Relaxed structures from a DFT study of Li on Zn's site in InGaZnO4 (P2/m)

They can include metastable forms and reference structures, such as a clean host or a free molecule. Learned potentials proposed many of the starting structures, and made any amorphous part.

A periodic cell (Ga24In24LiO96Zn23, charge +1, net moment 2 μB), relaxed in HSE06:
168
Lattice="-9.4983 3.2922 -8.6329 -2.0037 -9.8765 8.6329 -7.7547 6.5843 8.6329" pbc="T T T"
O -11.433 4.903 -5.449
O -8.62 3.278 -5.333
In -7.629 1.653 -4.295
In -10.502 -0.019 -4.227
In -10.487 3.308 -4.236
O -6.643 -0.001 -3.319
O -12.412 3.308 -3.283
O -9.548 -1.669 -3.181
O -9.54 1.648 -3.161
Zn -12.445 -0.016 -1.292
Zn -6.711 0.007 -1.33
Ga -3.809 1.648 -1.261
Zn -12.423 3.275 -1.294
Zn -6.69 3.298 -1.325
Zn -12.427 6.584 -1.338
Ga -15.253 8.318 -1.259
Ga -9.556 -1.644 -1.226
Ga -9.546 1.645 -1.207
Ga -9.545 4.944 -1.227
O -10.462 -0.001 -1.057
O -10.474 -3.286 -1.033
O -4.733 0.006 -1.032
O -10.453 3.295 -1.043
O -7.712 -1.643 -0.932
O -13.466 1.639 -0.93
O -7.7 1.651 -0.917
O -13.439 4.931 -0.916
O -3.668 -1.641 0.837
O -15.326 8.184 0.844
O -9.547 -4.945 0.942
O -9.544 -1.641 0.929
O -9.541 1.641 0.924
O -3.791 1.639 0.931
O -9.541 4.935 0.931
O -15.334 5.004 0.851
O -6.789 -3.286 1.047
O -1.065 -0.058 0.967
O -12.537 -0.009 1.04
O -12.551 3.292 1.047
O -12.545 6.589 1.04
O -12.543 -3.31 1.054
O -6.778 -0.007 1.054
O -6.788 3.292 1.055
Ga -7.704 -4.932 1.245
Ga -13.453 -1.659 1.244
Ga -13.452 1.636 1.248
Ga -7.693 1.643 1.249
Ga -13.462 4.95 1.222
Zn -10.565 -6.587 1.317
Zn -10.564 -3.293 1.323
Zn -4.803 -3.272 1.308
Ga -7.703 -1.645 1.251
Zn -4.793 -0.011 1.311
Zn -10.559 3.291 1.334
Zn -10.56 0.001 1.357
Zn -16.36 6.595 1.408
Ga -1.92 -1.651 1.461
O -7.7 -4.936 3.189
O -13.447 -1.649 3.192
O -7.706 -1.647 3.194
O -13.452 1.637 3.189
O -7.701 1.64 3.194
O -13.483 4.939 3.162
O -7.697 4.95 3.187
O -13.486 8.235 3.165
O -10.602 -3.287 3.313
O -4.842 -3.252 3.298
O -1.948 -1.64 3.303
O -10.596 0.015 3.336
O -4.84 -0.019 3.306
O -16.342 3.306 3.291
O -10.601 3.289 3.319
O -4.862 3.286 3.322
O -16.375 6.59 3.344
O -10.603 6.574 3.309
In -6.756 -6.581 4.308
In -9.626 -4.934 4.302
In -3.874 -4.932 4.271
In -12.498 -3.291 4.307
In -6.753 -3.293 4.308
In -15.372 -1.651 4.308
In -9.629 -1.642 4.331
In -12.499 0 4.328
In -6.759 -0.005 4.299
In -15.382 1.645 4.304
In -3.871 1.641 4.297
In -12.512 3.285 4.289
In -6.772 3.294 4.298
In -15.381 4.933 4.335
In -9.617 4.926 4.317
In -12.515 6.589 4.274
In -3.899 -1.645 4.399
In -9.62 1.662 4.372
O -8.655 -6.578 5.315
O -2.899 -6.576 5.293
O -14.4 -3.303 5.311
O -8.65 -3.294 5.319
O -2.921 -3.312 5.347
O -14.408 -0.001 5.317
O -8.641 0 5.332
O -14.401 3.288 5.314
O -5.816 -8.238 5.428
O -5.796 -4.935 5.426
O -11.558 -1.647 5.449
O -17.311 1.659 5.423
O -8.63 3.308 5.353
O -11.586 4.941 5.42
O -11.542 -4.927 5.452
O -5.82 -1.645 5.454
O -5.806 1.644 5.454
O -11.564 1.659 5.452
Zn -2.948 -6.577 7.279
Zn -8.696 -3.289 7.305
Zn -14.426 0.022 7.303
Zn -8.714 0.025 7.315
Li -8.758 3.208 7.294
Zn -14.466 3.291 7.301
Ga -11.655 4.936 7.342
Zn -8.668 6.638 7.297
Ga -5.803 -4.948 7.373
Ga -5.811 -1.675 7.402
Ga -11.554 -1.642 7.395
Ga -5.758 1.551 7.366
Ga -17.304 1.681 7.364
Ga -11.545 1.65 7.395
O -9.744 4.917 7.417
O -6.68 3.286 7.488
O -6.715 -6.588 7.581
O -12.464 -3.291 7.596
O -6.716 -3.312 7.595
O -18.212 0.038 7.588
O -12.464 0.006 7.597
O -6.718 -0.03 7.606
O -12.495 3.291 7.606
O -3.97 -8.224 7.697
O -3.969 -4.954 7.716
O -9.707 -4.937 7.713
O -15.437 -1.635 7.7
O -9.711 -1.644 7.708
O -9.728 1.643 7.743
O -15.474 1.651 7.701
O -5.797 -4.947 9.576
O -11.549 -1.642 9.56
O -5.796 -1.648 9.569
O -11.564 1.664 9.584
O -8.793 3.368 9.621
O -8.791 -3.287 9.678
O -14.561 0.002 9.671
O -8.792 0.009 9.692
Ga -9.704 1.674 9.803
Ga -3.956 -8.242 9.87
Ga -9.698 -4.934 9.871
Ga -15.46 -1.648 9.857
Ga -9.703 -1.64 9.862
Zn -12.57 0.006 9.941
Zn -6.82 0.004 9.936
Zn -6.815 -6.587 9.958
Zn -12.56 -3.291 9.951
Zn -6.816 -3.302 9.955
O -9.711 -1.647 11.814
O -9.688 1.691 11.793
O -12.619 -0.002 11.932
O -6.861 -3.302 11.95
In -8.761 -3.284 12.934
In -11.638 -1.643 12.933
In -8.762 0.011 12.897
O -10.659 -3.288 13.955
O -7.816 -4.945 14.095

A periodic cell (Ga24In24LiO96Zn23, net moment 1 μB), relaxed in HSE06:
168
Lattice="-9.4983 3.2922 -8.6329 -2.0037 -9.8765 8.6329 -7.7547 6.5843 8.6329" pbc="T T T"
O -11.44 4.908 -5.446
O -8.634 3.301 -5.319
In -10.491 -0.021 -4.27
In -7.632 1.645 -4.347
In -10.493 3.311 -4.223
O -6.655 -0.002 -3.333
O -12.414 3.313 -3.274
O -9.545 -1.663 -3.189
O -9.538 1.64 -3.172
Zn -12.444 -0.011 -1.301
Zn -6.715 0.004 -1.349
Ga -3.806 1.647 -1.25
Zn -12.449 3.3 -1.283
Zn -6.694 3.294 -1.329
Zn -12.445 6.587 -1.327
Ga -9.555 -1.652 -1.241
Ga -9.547 1.643 -1.223
Ga -9.549 4.948 -1.222
Ga -15.312 8.203 -1.244
O -10.461 -0.006 -1.05
O -10.457 3.295 -1.052
O -10.468 -3.297 -1.037
O -4.735 0.003 -1.037
O -7.713 -1.645 -0.928
O -13.466 1.639 -0.938
O -7.703 1.645 -0.921
O -13.468 4.947 -0.91
O -3.68 -1.638 0.838
O -9.546 -4.938 0.939
O -9.545 -1.644 0.932
O -9.539 1.642 0.922
O -3.794 1.642 0.925
O -9.539 4.936 0.927
O -1.072 -0.058 0.98
O -12.54 -0.008 1.038
O -12.542 3.286 1.034
O -6.788 3.292 1.037
O -15.298 4.934 0.961
O -15.292 8.242 0.952
O -12.546 -3.309 1.053
O -6.788 -3.285 1.051
O -6.78 -0.007 1.052
O -12.539 6.588 1.055
Ga -7.701 -4.935 1.243
Ga -13.456 -1.657 1.243
Ga -7.703 -1.644 1.247
Ga -13.453 1.639 1.245
Ga -13.457 4.942 1.233
Zn -10.563 -6.586 1.324
Zn -10.564 -3.292 1.324
Zn -4.803 -3.275 1.31
Zn -10.56 0.001 1.345
Zn -4.799 -0.011 1.313
Ga -7.693 1.644 1.251
Zn -10.559 3.289 1.328
Zn -16.338 6.59 1.254
Ga -1.93 -1.65 1.468
O -7.7 -4.936 3.19
O -13.452 -1.647 3.19
O -7.705 -1.644 3.193
O -13.455 1.638 3.187
O -7.698 1.644 3.19
O -13.446 4.935 3.183
O -7.693 4.945 3.185
O -13.448 8.238 3.188
O -10.605 -3.286 3.314
O -4.841 -3.255 3.302
O -1.96 -1.627 3.311
O -10.602 0.014 3.327
O -4.834 -0.028 3.302
O -16.355 3.282 3.308
O -10.616 3.288 3.307
O -4.864 3.287 3.32
O -16.378 6.59 3.291
O -10.596 6.573 3.314
In -6.754 -6.582 4.321
In -9.628 -4.934 4.311
In -3.87 -4.933 4.277
In -12.505 -3.289 4.308
In -6.753 -3.289 4.307
In -15.383 -1.649 4.316
In -9.629 -1.639 4.328
In -12.503 0.001 4.325
In -6.755 0.003 4.304
In -15.384 1.643 4.318
In -3.882 1.643 4.308
In -12.511 3.285 4.3
In -15.382 4.94 4.28
In -9.616 4.921 4.31
In -12.507 6.587 4.291
In -3.899 -1.644 4.408
In -9.623 1.664 4.356
In -6.769 3.292 4.353
O -8.662 -6.588 5.311
O -2.901 -6.581 5.306
O -14.4 -3.298 5.315
O -8.651 -3.293 5.319
O -2.909 -3.312 5.341
O -14.406 -0.001 5.322
O -8.648 0 5.326
O -14.408 3.297 5.309
O -8.66 3.304 5.325
O -5.805 -8.239 5.441
O -5.797 -4.931 5.43
O -11.559 -1.646 5.445
O -17.315 1.647 5.438
O -5.797 1.632 5.435
O -11.567 1.654 5.45
O -11.576 4.94 5.434
O -11.548 -4.918 5.458
O -5.824 -1.644 5.454
Zn -2.945 -6.583 7.291
Zn -8.696 -3.284 7.309
Zn -14.447 -0.002 7.313
Zn -8.703 0.034 7.316
Li -8.643 3.2 7.27
Zn -14.469 3.288 7.292
Zn -8.656 6.621 7.302
Ga -5.805 -4.938 7.378
Ga -11.556 -1.639 7.394
Ga -5.816 -1.641 7.407
Ga -17.308 1.645 7.38
Ga -11.539 1.648 7.394
Ga -5.816 1.662 7.387
Ga -11.642 4.93 7.354
O -9.73 4.901 7.423
O -6.714 -6.585 7.574
O -12.469 -3.286 7.598
O -6.715 -3.297 7.59
O -18.208 -0.004 7.599
O -12.468 0.005 7.593
O -6.716 0.008 7.601
O -12.496 3.288 7.604
O -6.697 3.286 7.611
O -3.964 -8.234 7.704
O -3.967 -4.952 7.714
O -9.708 -4.935 7.705
O -15.467 -1.646 7.708
O -9.712 -1.638 7.704
O -15.472 1.648 7.704
O -9.724 1.647 7.743
O -5.799 -4.947 9.566
O -5.795 -1.652 9.558
O -11.546 -1.643 9.565
O -11.567 1.661 9.584
O -8.793 -3.287 9.673
O -14.547 0.006 9.673
O -8.794 0.006 9.697
O -8.829 3.364 9.667
Ga -9.704 1.676 9.802
Ga -3.958 -8.245 9.875
Ga -9.697 -4.936 9.878
Ga -15.455 -1.642 9.869
Ga -9.702 -1.637 9.869
Zn -12.567 0.005 9.949
Zn -6.818 -0.001 9.947
Zn -6.82 -6.586 9.967
Zn -12.563 -3.29 9.955
Zn -6.816 -3.298 9.954
O -9.71 -1.653 11.822
O -9.698 1.671 11.801
O -6.854 -3.293 11.942
O -12.614 -0.003 11.942
In -8.755 -3.294 12.943
In -11.633 -1.648 12.941
In -8.763 0.003 12.916
O -10.658 -3.293 13.958
O -7.804 -4.931 14.074

A periodic cell (Ga24In24LiO96Zn23, charge -1), relaxed in HSE06:
168
Lattice="-9.4983 3.2922 -8.6329 -2.0037 -9.8765 8.6329 -7.7547 6.5843 8.6329" pbc="T T T"
O -11.454 4.95 -5.442
O -8.597 3.301 -5.32
In -10.504 0 -4.4
In -7.626 1.641 -4.333
In -10.506 3.288 -4.334
O -6.649 -0.002 -3.317
O -12.403 3.295 -3.316
O -9.557 -1.639 -3.214
O -9.557 1.637 -3.213
Zn -12.438 -0.001 -1.352
Ga -9.556 -1.643 -1.273
Zn -6.691 -0.003 -1.328
Ga -9.554 1.642 -1.269
Zn -12.444 3.292 -1.328
Zn -6.693 3.288 -1.322
Zn -12.446 6.585 -1.317
Ga -3.8 1.64 -1.24
Ga -9.553 4.936 -1.247
Ga -15.313 8.212 -1.238
O -10.461 3.287 -1.055
O -10.461 -3.288 -1.049
O -10.464 -0.001 -1.046
O -4.715 -0.001 -1.039
O -7.72 -1.647 -0.937
O -13.457 1.64 -0.935
O -7.716 1.642 -0.943
O -13.459 4.936 -0.925
O -9.544 -4.93 0.93
O -9.548 -1.641 0.937
O -3.816 -1.648 0.949
O -9.542 1.648 0.927
O -3.794 1.651 0.933
O -15.284 4.923 0.949
O -9.541 4.933 0.923
O -12.541 -3.288 1.042
O -6.803 -3.29 1.043
O -6.798 0 1.037
O -12.536 3.287 1.04
O -6.794 3.289 1.032
O -12.535 6.583 1.048
O -15.285 8.246 0.952
O -12.538 -0.001 1.05
O -1.034 0.012 1.058
Ga -7.704 -4.937 1.246
Ga -1.949 -1.657 1.173
Ga -13.45 -1.644 1.244
Ga -7.709 -1.644 1.245
Ga -13.448 1.644 1.244
Ga -13.448 4.935 1.243
Zn -16.33 6.585 1.247
Zn -10.563 -6.581 1.32
Zn -10.562 -3.286 1.323
Zn -4.82 -3.293 1.322
Zn -10.558 0.006 1.332
Zn -4.815 0 1.32
Ga -7.706 1.644 1.255
Zn -10.558 3.288 1.336
O -7.702 -4.938 3.194
O -13.454 -1.644 3.192
O -7.702 -1.646 3.192
O -1.963 -1.624 3.173
O -13.454 1.646 3.191
O -7.696 1.64 3.192
O -13.442 4.935 3.191
O -7.696 4.944 3.19
O -13.439 8.228 3.195
O -10.605 -3.288 3.315
O -4.864 -3.295 3.314
O -10.598 0.014 3.323
O -4.859 0.006 3.31
O -16.353 3.284 3.308
O -10.613 3.292 3.317
O -4.869 3.295 3.321
O -16.337 6.584 3.285
O -10.594 6.567 3.325
In -6.752 -6.588 4.32
In -9.63 -4.938 4.321
In -3.871 -4.943 4.295
In -12.506 -3.291 4.32
In -6.753 -3.292 4.321
In -15.385 -1.646 4.318
In -9.628 -1.64 4.319
In -3.872 -1.644 4.295
In -12.501 0.004 4.318
In -6.753 0.003 4.321
In -15.381 1.647 4.318
In -3.884 1.649 4.318
In -12.503 3.292 4.325
In -15.381 4.942 4.296
In -12.498 6.578 4.322
In -9.619 1.664 4.357
In -6.772 3.292 4.359
In -9.619 4.918 4.361
O -8.653 -6.589 5.319
O -2.903 -6.588 5.319
O -14.406 -3.289 5.324
O -8.653 -3.292 5.322
O -2.892 -3.294 5.297
O -14.404 0.001 5.32
O -8.649 -0.008 5.329
O -14.408 3.297 5.317
O -8.652 3.29 5.33
O -5.804 -8.234 5.447
O -11.56 -4.94 5.438
O -5.801 -4.941 5.44
O -11.558 -1.646 5.441
O -5.8 -1.647 5.439
O -17.309 1.649 5.438
O -11.564 1.643 5.449
O -5.797 1.641 5.445
O -11.561 4.938 5.452
Zn -2.946 -6.59 7.305
Zn -8.697 -3.286 7.314
Zn -14.446 -0.001 7.311
Zn -8.703 0.04 7.32
Zn -14.445 3.293 7.307
Li -8.701 3.292 7.29
Zn -8.703 6.545 7.322
Ga -5.803 -4.94 7.384
Ga -11.556 -1.644 7.391
Ga -5.803 -1.64 7.385
Ga -17.311 1.642 7.384
Ga -11.54 1.65 7.399
Ga -5.815 1.667 7.395
Ga -11.539 4.931 7.401
O -6.714 -6.585 7.586
O -12.465 -3.293 7.584
O -6.712 -3.292 7.585
O -18.214 -0.002 7.592
O -12.469 -0.002 7.592
O -6.71 0.003 7.59
O -12.473 3.291 7.591
O -6.694 3.293 7.619
O -3.961 -8.234 7.706
O -9.714 -4.938 7.693
O -3.96 -4.935 7.701
O -15.464 -1.644 7.709
O -9.714 -1.641 7.701
O -15.468 1.646 7.699
O -9.725 1.648 7.743
O -9.724 4.937 7.745
O -5.795 -4.942 9.563
O -11.547 -1.654 9.566
O -5.79 -1.652 9.559
O -11.57 1.645 9.583
O -8.793 -3.296 9.668
O -14.547 0.004 9.681
O -8.787 -0.012 9.686
Ga -9.704 1.656 9.805
O -8.798 3.292 9.765
Ga -3.952 -8.231 9.874
Ga -9.705 -4.94 9.887
Ga -15.453 -1.646 9.878
Ga -9.703 -1.646 9.874
Zn -6.814 -0.004 9.95
Zn -6.82 -6.585 9.968
Zn -12.561 -3.3 9.972
Zn -6.813 -3.293 9.954
Zn -12.565 -0.003 9.957
O -9.707 -1.656 11.822
O -9.717 1.623 11.805
O -6.856 -3.29 11.942
O -12.612 -0.014 11.948
In -8.762 0.003 12.93
In -8.757 -3.294 12.953
In -11.63 -1.655 12.956
O -10.651 -3.289 13.964
O -7.8 -4.929 14.077

A periodic cell (Ga24In24LiO96Zn23, charge +1, net moment 2 μB), relaxed in DD-r2SCAN (24.7% exact exchange):
168
Lattice="-9.4467 3.2725 -8.5453 -1.9887 -9.8174 8.5453 -7.7065 6.545 8.5453" pbc="T T T"
O -11.367 4.872 -5.4
O -8.574 3.257 -5.283
In -10.444 -0.017 -4.176
In -7.587 1.644 -4.246
In -10.429 3.29 -4.191
O -6.604 0.001 -3.278
O -12.342 3.291 -3.247
O -9.496 -1.661 -3.143
O -9.487 1.641 -3.123
Zn -12.373 -0.015 -1.27
Zn -6.67 0.007 -1.305
Zn -12.351 3.257 -1.273
Zn -6.65 3.281 -1.303
Zn -12.354 6.545 -1.32
Ga -9.504 -1.634 -1.206
Ga -9.494 1.637 -1.188
Ga -3.79 1.638 -1.243
Ga -9.492 4.917 -1.21
Ga -15.165 8.275 -1.246
O -10.415 -3.265 -1.017
O -10.403 0.001 -1.045
O -4.705 0.006 -1.02
O -10.394 3.279 -1.03
O -7.67 -1.633 -0.925
O -13.391 1.631 -0.925
O -7.657 1.643 -0.91
O -13.364 4.903 -0.912
O -3.641 -1.632 0.82
O -15.247 4.98 0.835
O -15.238 8.13 0.829
O -9.49 -4.916 0.933
O -9.488 -1.63 0.919
O -1.059 -0.06 0.947
O -9.484 1.633 0.913
O -3.767 1.629 0.921
O -9.485 4.908 0.92
O -12.472 -3.29 1.038
O -6.748 -3.266 1.03
O -12.465 -0.007 1.023
O -6.738 -0.007 1.036
O -12.482 3.275 1.03
O -6.749 3.274 1.038
O -12.474 6.55 1.025
Ga -7.656 -4.903 1.225
Ga -13.374 -1.649 1.223
Ga -7.656 -1.634 1.23
Ga -13.373 1.627 1.228
Ga -7.646 1.635 1.227
Ga -13.386 4.922 1.203
Zn -10.504 -6.55 1.294
Zn -10.505 -3.272 1.3
Zn -4.775 -3.249 1.286
Zn -10.501 0.003 1.334
Zn -4.765 -0.015 1.288
Zn -10.501 3.274 1.31
Ga -1.905 -1.642 1.442
Zn -16.266 6.555 1.399
O -13.408 4.911 3.126
O -7.651 4.923 3.147
O -13.41 8.187 3.13
O -7.653 -4.906 3.151
O -13.367 -1.637 3.154
O -7.66 -1.637 3.155
O -13.373 1.628 3.151
O -7.656 1.63 3.154
O -10.539 -3.266 3.273
O -4.812 -3.23 3.26
O -1.935 -1.631 3.269
O -10.534 0.017 3.297
O -4.81 -0.021 3.267
O -16.244 3.29 3.253
O -10.54 3.269 3.278
O -4.833 3.267 3.28
O -10.542 6.536 3.269
O -16.28 6.552 3.316
In -3.85 -4.901 4.224
In -3.848 1.632 4.249
In -12.438 3.267 4.243
In -6.733 3.275 4.247
In -12.441 6.55 4.229
In -6.716 -6.542 4.262
In -9.569 -4.904 4.255
In -12.425 -3.27 4.26
In -6.712 -3.272 4.262
In -15.283 -1.64 4.26
In -9.572 -1.63 4.285
In -12.426 0.002 4.282
In -6.718 -0.004 4.252
In -15.292 1.637 4.258
In -9.563 1.655 4.327
In -15.291 4.904 4.298
In -9.56 4.897 4.266
In -3.875 -1.634 4.357
O -2.88 -6.535 5.24
O -8.603 -6.536 5.265
O -14.316 -3.282 5.256
O -8.598 -3.274 5.266
O -2.905 -3.293 5.298
O -14.324 0 5.264
O -8.589 0 5.278
O -14.315 3.267 5.264
O -8.578 3.291 5.297
O -5.782 -8.188 5.374
O -11.474 -4.894 5.398
O -5.761 -4.905 5.372
O -11.491 -1.636 5.394
O -5.788 -1.634 5.4
O -5.772 1.636 5.398
O -17.21 1.652 5.37
O -11.498 1.65 5.397
O -11.516 4.912 5.367
Zn -2.927 -6.536 7.211
Zn -8.642 -3.267 7.237
Zn -14.338 0.023 7.235
Zn -8.659 0.025 7.245
Li -8.703 3.188 7.22
Zn -14.377 3.271 7.235
Zn -8.61 6.604 7.228
Ga -5.769 -4.918 7.303
Ga -5.778 -1.665 7.331
Ga -11.486 -1.63 7.324
Ga -5.722 1.537 7.293
Ga -11.477 1.642 7.322
Ga -17.202 1.674 7.294
Ga -11.587 4.906 7.272
O -9.68 4.889 7.334
O -6.644 3.269 7.401
O -6.673 -6.548 7.507
O -12.39 -3.269 7.521
O -6.675 -3.292 7.519
O -18.102 0.041 7.512
O -12.389 0.009 7.523
O -6.678 -0.031 7.53
O -12.42 3.272 7.531
O -3.946 -8.173 7.616
O -9.65 -4.905 7.632
O -3.945 -4.924 7.636
O -15.345 -1.624 7.616
O -9.654 -1.631 7.626
O -15.383 1.641 7.621
O -9.67 1.634 7.658
O -5.759 -4.916 9.477
O -11.477 -1.631 9.462
O -5.758 -1.637 9.471
O -11.489 1.656 9.487
O -8.735 3.349 9.516
O -8.738 -3.264 9.573
O -14.474 0.001 9.568
O -8.737 0.012 9.589
Ga -9.64 1.668 9.699
Ga -3.927 -8.194 9.761
Zn -6.773 -6.548 9.845
Ga -9.637 -4.902 9.761
Zn -12.487 -3.269 9.839
Zn -6.775 -3.281 9.844
Ga -15.368 -1.638 9.75
Ga -9.641 -1.626 9.754
Zn -12.496 0.008 9.83
Zn -6.777 0.008 9.827
O -9.65 -1.635 11.689
O -9.624 1.685 11.669
O -6.817 -3.28 11.822
O -12.542 -0.001 11.805
In -8.706 -3.263 12.801
In -11.566 -1.633 12.799
In -8.706 0.012 12.763
O -10.593 -3.268 13.814
O -7.766 -4.915 13.95

A periodic cell (Ga24In24LiO96Zn23, net moment 1 μB), relaxed in DD-r2SCAN (24.7% exact exchange):
168
Lattice="-9.4467 3.2725 -8.5453 -1.9887 -9.8174 8.5453 -7.7065 6.545 8.5453" pbc="T T T"
O -11.375 4.877 -5.396
O -8.589 3.282 -5.271
In -7.59 1.636 -4.306
In -10.432 -0.02 -4.224
In -10.434 3.292 -4.177
O -6.618 -0.001 -3.298
O -9.491 -1.654 -3.155
O -12.344 3.296 -3.236
O -9.483 1.631 -3.137
Zn -12.371 -0.011 -1.279
Zn -6.675 0.005 -1.329
Zn -12.376 3.281 -1.262
Zn -6.655 3.275 -1.309
Zn -12.373 6.548 -1.307
Ga -9.502 -1.641 -1.223
Ga -9.494 1.634 -1.205
Ga -3.787 1.638 -1.233
Ga -9.496 4.92 -1.206
Ga -15.226 8.156 -1.226
O -10.408 -3.276 -1.023
O -10.4 -0.005 -1.038
O -4.709 0.004 -1.026
O -10.396 3.277 -1.04
O -7.67 -1.634 -0.919
O -13.391 1.63 -0.932
O -7.66 1.636 -0.913
O -13.393 4.919 -0.903
O -3.655 -1.627 0.822
O -9.489 -4.908 0.929
O -9.489 -1.633 0.921
O -9.482 1.633 0.912
O -3.772 1.632 0.915
O -9.482 4.907 0.918
O -15.203 8.193 0.942
O -12.474 -3.289 1.038
O -6.748 -3.265 1.036
O -1.068 -0.059 0.96
O -12.467 -0.007 1.023
O -6.74 -0.006 1.037
O -12.47 3.267 1.019
O -6.749 3.273 1.021
O -15.209 4.905 0.952
O -12.467 6.55 1.039
Ga -7.654 -4.905 1.223
Ga -13.376 -1.647 1.223
Ga -7.657 -1.634 1.227
Ga -13.373 1.63 1.226
Ga -7.646 1.636 1.232
Ga -13.378 4.914 1.214
Zn -16.248 6.551 1.234
Zn -10.505 -6.546 1.301
Zn -10.504 -3.271 1.301
Zn -4.776 -3.251 1.289
Zn -10.5 0.003 1.322
Zn -4.772 -0.013 1.291
Zn -10.5 3.27 1.305
Ga -1.918 -1.64 1.45
O -13.366 4.906 3.146
O -7.646 4.916 3.148
O -7.654 -4.906 3.153
O -13.373 -1.636 3.153
O -7.659 -1.634 3.155
O -13.376 1.629 3.151
O -7.652 1.635 3.154
O -13.369 8.19 3.151
O -10.543 -3.265 3.275
O -4.811 -3.232 3.264
O -1.949 -1.616 3.278
O -10.539 0.015 3.289
O -4.804 -0.029 3.264
O -16.259 3.262 3.269
O -10.553 3.268 3.268
O -4.836 3.268 3.282
O -10.534 6.535 3.274
O -16.284 6.551 3.252
In -3.847 -4.903 4.232
In -15.292 4.911 4.233
In -12.433 6.548 4.246
In -6.713 -6.542 4.276
In -9.571 -4.904 4.264
In -12.431 -3.269 4.262
In -6.713 -3.269 4.261
In -15.293 -1.638 4.271
In -9.572 -1.628 4.283
In -12.43 0.002 4.28
In -6.714 0.004 4.258
In -15.293 1.634 4.273
In -3.858 1.633 4.262
In -9.566 1.655 4.313
In -12.436 3.267 4.256
In -6.729 3.273 4.311
In -9.559 4.892 4.261
In -3.875 -1.633 4.369
O -8.611 -6.548 5.259
O -2.883 -6.54 5.254
O -14.315 -3.278 5.262
O -8.599 -3.273 5.267
O -2.89 -3.294 5.291
O -14.321 -0.001 5.271
O -8.595 -0.001 5.274
O -14.323 3.279 5.258
O -8.609 3.287 5.274
O -5.771 -8.189 5.387
O -11.479 -4.885 5.405
O -5.761 -4.9 5.376
O -11.492 -1.635 5.392
O -5.791 -1.633 5.401
O -17.214 1.639 5.385
O -11.5 1.645 5.396
O -5.762 1.621 5.382
O -11.506 4.912 5.38
Zn -2.924 -6.542 7.223
Zn -8.641 -3.263 7.241
Zn -14.359 -0.001 7.246
Zn -8.648 0.035 7.247
Li -8.588 3.18 7.204
Zn -14.381 3.27 7.225
Zn -8.599 6.587 7.235
Ga -5.771 -4.908 7.309
Ga -11.488 -1.628 7.323
Ga -5.782 -1.631 7.336
Ga -17.206 1.637 7.311
Ga -11.472 1.64 7.323
Ga -5.782 1.652 7.316
Ga -11.576 4.901 7.285
O -9.669 4.873 7.343
O -6.673 -6.545 7.5
O -12.395 -3.265 7.524
O -6.674 -3.277 7.516
O -18.098 -0.001 7.525
O -12.393 0.006 7.519
O -6.675 0.007 7.528
O -12.422 3.268 7.528
O -6.655 3.267 7.535
O -3.941 -8.183 7.624
O -9.651 -4.904 7.625
O -3.943 -4.922 7.635
O -15.377 -1.635 7.628
O -9.655 -1.627 7.623
O -15.38 1.639 7.624
O -9.666 1.638 7.659
O -5.761 -4.917 9.469
O -11.474 -1.631 9.468
O -5.756 -1.642 9.462
O -11.494 1.653 9.487
O -8.739 -3.265 9.57
O -14.459 0.007 9.57
O -8.741 0.009 9.594
O -8.777 3.346 9.563
Ga -9.642 1.669 9.7
Ga -3.93 -8.196 9.767
Ga -9.635 -4.905 9.77
Zn -12.489 -3.269 9.843
Zn -6.775 -3.278 9.845
Ga -15.361 -1.632 9.761
Ga -9.641 -1.626 9.762
Zn -12.492 0.007 9.838
Zn -6.778 0 9.837
Zn -6.779 -6.546 9.857
O -9.649 -1.642 11.697
O -9.636 1.663 11.678
O -6.81 -3.273 11.817
O -12.537 -0.002 11.816
In -8.7 -3.274 12.811
In -11.561 -1.638 12.808
In -8.707 0.004 12.784
O -10.593 -3.272 13.819
O -7.753 -4.9 13.934
